Relaxed crystal structures

Li2TiF6 (P42/mnm), relaxed in r2SCAN+U:
{"group": "P4_2/mnm", "cell": {"a": 4.623, "c": 8.885}, "sites": [["Ti", "2a", 0, 0, 0], ["Li", "4e", 0, 0, 0.3386], ["F", "4f", 0.2879, 0.2879, 0], ["F", "8j", 0.3055, 0.3055, 0.3449]]}

LiTiF4 (I41md), relaxed in r2SCAN+U:
{"group": "I4_1md", "cell": {"a": 6.689, "c": 6.054}, "sites": [["Ti", "4a", 0, 0, 0], ["Li", "4a", 0, 0, 0.5171], ["F", "8b", 0, 0.1972, 0.2527], ["F", "8b", 0, 0.2058, 0.7822]]}

LiTiF3 (Fddd), relaxed in r2SCAN+U:
{"group": "Fddd", "origin": 2, "cell": {"a": 5.888, "b": 9.025, "c": 18.457}, "sites": [["Ti", "16g", 0.125, 0.125, 0.7072], ["Li", "16f", 0.125, 0.2734, 0.125], ["F", "16e", 0.8901, 0.125, 0.125], ["F", "32h", 0.6375, 0.3583, 0.0439]]}

LiTiF4 (I41/a), relaxed in r2SCAN+U:
{"group": "I4_1/a", "origin": 2, "cell": {"a": 4.938, "c": 9.776}, "sites": [["Li", "4a", 0, 0.25, 0.125], ["Ti", "4b", 0, 0.25, 0.625], ["F", "16f", 0.1665, 0.9606, 0.212]]}

LiTiF4 (I41/a), relaxed in r2SCAN:
{"group": "I4_1/a", "origin": 2, "cell": {"a": 4.929, "c": 9.746}, "sites": [["Li", "4a", 0, 0.25, 0.125], ["Ti", "4b", 0, 0.25, 0.625], ["F", "16f", 0.1667, 0.9602, 0.212]]}

NaTiF3 (Fddd), relaxed in r2SCAN+U:
{"group": "Fddd", "origin": 2, "cell": {"a": 6.597, "b": 8.468, "c": 20.239}, "sites": [["Ti", "16g", 0.125, 0.125, 0.7013], ["Na", "16g", 0.125, 0.125, 0.0511], ["F", "16e", 0.8558, 0.125, 0.125], ["F", "32h", 0.6325, 0.3663, 0.0237]]}

LiTi2F6 (F222), relaxed in r2SCAN+U:
{"group": "F222", "cell": {"a": 6.025, "b": 9.088, "c": 18.534}, "sites": [["Ti", "8g", 0, 0, 0.5775], ["Ti", "8h", 0.25, 0.25, 0.6662], ["Li", "8f", 0, 0.1459, 0], ["F", "8e", 0.7708, 0, 0], ["F", "8j", 0.5426, 0.25, 0.25], ["F", "16k", 0.4761, 0.2324, 0.9198], ["F", "16k", 0.7488, 0.0419, 0.3466]]}

BeTiF4 (I41/a), relaxed in r2SCAN+U:
{"group": "I4_1/a", "origin": 2, "cell": {"a": 4.757, "c": 10.514}, "sites": [["Be", "4a", 0, 0.25, 0.125], ["Ti", "4b", 0, 0.25, 0.625], ["F", "16f", 0.1422, 0.0072, 0.2043]]}
